Relaxed structures: P63/mmc Cr2AlC(0001) on Pnma SrCaSi(001)

6 cells of Cr2AlC(0001) on 1 of SrCaSi(001), with [1-100] along [010]; the film is strained by +0.4% and −4.8% in the plane and +1.1% along its normal. The learned potential PET-MAD placed the film on the substrate, for up to three pairs of terminations. DFT then relaxed up to 6 Å on each side of the interface, with the rest of the substrate held and the rest of the film rigid, and the same atoms of each slab alone.

The interface (12 Al, 12 C, 10 Ca, 24 Cr, 10 Si and 10 Sr atoms), relaxed in r2SCAN+rVV10:
78
Lattice="4.911 0 0 0 8.0662 0 0 0 48" pbc="T T F"
Sr 3.684 3.732 6.992
Si 1.227 1.974 7.806
Ca 1.221 7.08 7.82
Ca 3.683 1.132 9.269
Si 3.678 6.144 9.424
Sr 1.227 3.935 10.203
Sr 1.23 7.945 11.485
Si 3.683 2.153 12.158
Ca 3.683 5.225 12.449
Ca 1.228 2.841 13.798
Si 1.228 5.913 14.089
Sr 3.683 0.173 14.757
Sr 3.683 4.206 16.043
Si 1.228 1.88 16.71
Ca 1.228 6.874 17.002
Ca 3.683 1.192 18.35
Si 3.683 6.186 18.642
Sr 1.228 3.86 19.309
Sr 1.228 7.893 20.596
Si 3.683 2.153 21.263
Ca 3.683 5.225 21.554
Ca 1.228 2.841 22.903
Si 1.228 5.913 23.195
Sr 3.684 0.167 23.981
Sr 3.66 4.415 24.95
Si 1.176 1.869 25.685
Ca 1.249 7.421 27.182
Ca 3.624 1.509 27.616
Sr 1.132 4.137 27.713
Si 3.723 6.217 28.278
Cr 2.941 4.883 30.223
Cr 0.367 6.251 30.207
Cr 2.909 7.597 30.179
Cr 0.464 0.977 30.285
Cr 2.889 2.284 30.368
Cr 0.424 3.49 30.395
C 2.062 6.261 31.244
C 2.076 0.879 31.32
C 4.52 4.926 31.344
C 4.519 7.616 31.272
C 2.05 3.597 31.411
C 4.491 2.21 31.46
Cr 1.249 4.968 32.433
Cr 3.68 6.281 32.415
Cr 1.244 7.589 32.386
Cr 3.681 0.834 32.452
Cr 1.25 2.211 32.495
Cr 3.69 3.602 32.498
Al 0.378 0.872 34.546
Al 2.828 4.934 34.549
Al 0.369 6.271 34.534
Al 2.815 7.603 34.543
Al 2.849 2.224 34.558
Al 0.395 3.587 34.551
Cr 3.685 0.888 36.637
Cr 1.23 2.232 36.637
Cr 3.685 3.576 36.637
Cr 1.23 4.921 36.637
Cr 3.685 6.265 36.637
Cr 1.23 7.609 36.637
C 2.063 0.887 37.741
C 4.518 2.232 37.741
C 2.063 3.576 37.741
C 4.518 4.92 37.741
C 2.063 6.265 37.741
C 4.518 7.609 37.741
Cr 0.442 0.887 38.822
Cr 2.897 2.232 38.822
Cr 0.442 3.576 38.822
Cr 2.897 4.92 38.822
Cr 0.442 6.265 38.822
Cr 2.897 7.609 38.822
Al 3.725 0.887 41
Al 1.27 2.231 41
Al 3.725 3.575 41
Al 1.27 4.92 41
Al 3.725 6.264 41
Al 1.27 7.609 41

The slab of Pnma SrCaSi(001) alone (10 Ca, 10 Si and 10 Sr atoms), relaxed in r2SCAN+rVV10:
30
Lattice="4.911 0 0 0 8.0662 0 0 0 34.56" pbc="T T F"
Sr 3.684 3.732 6.596
Si 1.227 1.974 7.409
Ca 1.221 7.08 7.423
Ca 3.683 1.132 8.872
Si 3.678 6.144 9.027
Sr 1.227 3.935 9.806
Sr 1.23 7.945 11.088
Si 3.683 2.153 11.761
Ca 3.683 5.225 12.052
Ca 1.228 2.841 13.401
Si 1.228 5.913 13.693
Sr 3.683 0.173 14.36
Sr 3.683 4.206 15.646
Si 1.228 1.88 16.313
Ca 1.228 6.874 16.605
Ca 3.683 1.192 17.954
Si 3.683 6.186 18.245
Sr 1.228 3.86 18.912
Sr 1.228 7.893 20.199
Si 3.683 2.153 20.866
Ca 3.683 5.225 21.157
Ca 1.228 2.841 22.506
Si 1.228 5.913 22.798
Sr 3.685 0.121 23.465
Sr 3.683 4.139 24.754
Si 1.225 1.929 25.536
Ca 1.226 6.939 25.684
Ca 3.683 0.987 27.132
Si 3.677 6.103 27.147
Sr 1.226 4.345 27.964

The strained slab of P63/mmc Cr2AlC(0001) alone (12 Al, 12 C and 24 Cr atoms), relaxed in r2SCAN+rVV10:
48
Lattice="4.911 0 0 0 8.0662 0 0 0 24" pbc="T T F"
Cr 0.402 0.9 6.68
Cr 2.857 2.244 6.68
Cr 0.402 3.589 6.68
Cr 2.857 4.933 6.68
Cr 0.402 6.278 6.68
Cr 2.857 7.622 6.68
C 2.025 0.9 7.715
C 4.481 2.245 7.714
C 2.025 3.589 7.714
C 4.481 4.933 7.714
C 2.025 6.278 7.714
C 4.481 7.622 7.715
Cr 3.662 0.9 8.83
Cr 1.206 2.245 8.83
Cr 3.662 3.589 8.83
Cr 1.206 4.933 8.83
Cr 3.662 6.278 8.83
Cr 1.206 7.622 8.83
Al 0.35 0.9 10.924
Al 2.805 2.245 10.924
Al 0.35 3.589 10.924
Al 2.805 4.933 10.924
Al 0.35 6.278 10.924
Al 2.805 7.622 10.924
Cr 3.656 0.9 13.014
Cr 1.2 2.245 13.014
Cr 3.656 3.589 13.014
Cr 1.2 4.933 13.014
Cr 3.656 6.278 13.014
Cr 1.2 7.622 13.014
C 2.033 0.9 14.118
C 4.488 2.244 14.118
C 2.033 3.589 14.118
C 4.488 4.933 14.118
C 2.033 6.277 14.118
C 4.488 7.622 14.118
Cr 0.412 0.9 15.199
Cr 2.868 2.244 15.199
Cr 0.412 3.589 15.199
Cr 2.868 4.933 15.199
Cr 0.412 6.277 15.199
Cr 2.868 7.622 15.199
Al 3.696 0.899 17.378
Al 1.24 2.244 17.378
Al 3.696 3.588 17.378
Al 1.24 4.933 17.378
Al 3.696 6.277 17.378
Al 1.24 7.621 17.378

The interface (12 Al, 12 C, 10 Ca, 24 Cr, 10 Si and 10 Sr atoms), relaxed in r2SCAN+rVV10:
78
Lattice="4.911 0 0 0 8.0662 0 0 0 48" pbc="T T F"
Sr 3.684 3.732 7.009
Si 1.227 1.974 7.823
Ca 1.221 7.08 7.836
Ca 3.683 1.132 9.286
Si 3.678 6.144 9.441
Sr 1.227 3.935 10.22
Sr 1.23 7.945 11.501
Si 3.683 2.153 12.174
Ca 3.683 5.225 12.466
Ca 1.228 2.841 13.815
Si 1.228 5.913 14.106
Sr 3.683 0.173 14.773
Sr 3.683 4.206 16.06
Si 1.228 1.88 16.727
Ca 1.228 6.874 17.018
Ca 3.683 1.192 18.367
Si 3.683 6.186 18.659
Sr 1.228 3.86 19.326
Sr 1.228 7.893 20.612
Si 3.683 2.153 21.28
Ca 3.683 5.225 21.571
Ca 1.228 2.841 22.92
Si 1.228 5.913 23.211
Sr 3.678 0.16 23.973
Sr 3.666 4.399 24.95
Si 1.218 1.801 25.669
Ca 1.19 7.381 27.213
Ca 3.669 1.465 27.584
Sr 1.206 4.037 27.698
Si 3.634 6.085 28.233
Al 0.382 0.826 30.273
Al 2.758 7.572 30.293
Al 2.709 2.198 30.383
Al 2.76 4.801 30.397
Al 0.265 6.152 30.356
Al 0.249 3.384 30.479
Cr 3.612 0.8 32.416
Cr 3.606 6.168 32.415
Cr 1.152 7.505 32.405
Cr 1.143 2.121 32.475
Cr 3.593 3.477 32.477
Cr 1.141 4.812 32.451
C 1.983 0.775 33.527
C 4.424 4.828 33.543
C 1.975 6.168 33.517
C 4.433 7.51 33.509
C 4.426 2.126 33.553
C 1.966 3.474 33.558
Cr 0.348 0.77 34.628
Cr 2.801 2.121 34.639
Cr 0.341 3.479 34.645
Cr 2.796 4.832 34.632
Cr 0.348 6.171 34.626
Cr 2.808 7.505 34.616
Al 3.648 0.784 36.719
Al 1.193 2.129 36.719
Al 3.648 3.473 36.719
Al 1.193 4.817 36.719
Al 3.648 6.162 36.719
Al 1.193 7.506 36.719
Cr 0.36 0.788 38.824
Cr 2.816 2.133 38.824
Cr 0.36 3.477 38.824
Cr 2.816 4.822 38.824
Cr 0.36 6.166 38.824
Cr 2.816 7.51 38.824
C 1.981 0.788 39.949
C 4.436 2.132 39.949
C 1.981 3.476 39.949
C 4.436 4.821 39.949
C 1.981 6.165 39.949
C 4.436 7.509 39.949
Cr 3.602 0.786 41.005
Cr 1.146 2.13 41.005
Cr 3.602 3.475 41.005
Cr 1.146 4.819 41.005
Cr 3.602 6.163 41.005
Cr 1.146 7.508 41.005

The strained slab of P63/mmc Cr2AlC(0001) alone (12 Al, 12 C and 24 Cr atoms), relaxed in r2SCAN+rVV10:
48
Lattice="4.911 0 0 0 8.0662 0 0 0 24" pbc="T T F"
Al 0.296 0.762 6.716
Al 2.752 2.106 6.716
Al 0.296 3.451 6.716
Al 2.752 4.795 6.716
Al 0.296 6.139 6.716
Al 2.752 7.484 6.716
Cr 3.575 0.762 8.813
Cr 1.119 2.106 8.813
Cr 3.575 3.45 8.813
Cr 1.119 4.795 8.813
Cr 3.575 6.139 8.813
Cr 1.119 7.484 8.813
C 1.948 0.762 9.908
C 4.403 2.106 9.908
C 1.948 3.45 9.908
C 4.403 4.795 9.908
C 1.948 6.139 9.908
C 4.403 7.484 9.908
Cr 0.319 0.762 11.003
Cr 2.775 2.106 11.003
Cr 0.319 3.45 11.003
Cr 2.775 4.795 11.003
Cr 0.319 6.139 11.003
Cr 2.775 7.484 11.003
Al 3.622 0.761 13.094
Al 1.167 2.105 13.094
Al 3.622 3.449 13.094
Al 1.167 4.794 13.094
Al 3.622 6.138 13.094
Al 1.167 7.482 13.094
Cr 0.334 0.765 15.199
Cr 2.789 2.109 15.199
Cr 0.334 3.453 15.199
Cr 2.789 4.798 15.199
Cr 0.334 6.142 15.199
Cr 2.789 7.487 15.199
C 1.955 0.764 16.324
C 4.41 2.108 16.324
C 1.955 3.453 16.324
C 4.41 4.797 16.324
C 1.955 6.141 16.324
C 4.41 7.486 16.324
Cr 3.575 0.762 17.38
Cr 1.12 2.107 17.38
Cr 3.575 3.451 17.38
Cr 1.12 4.795 17.38
Cr 3.575 6.14 17.38
Cr 1.12 7.484 17.38
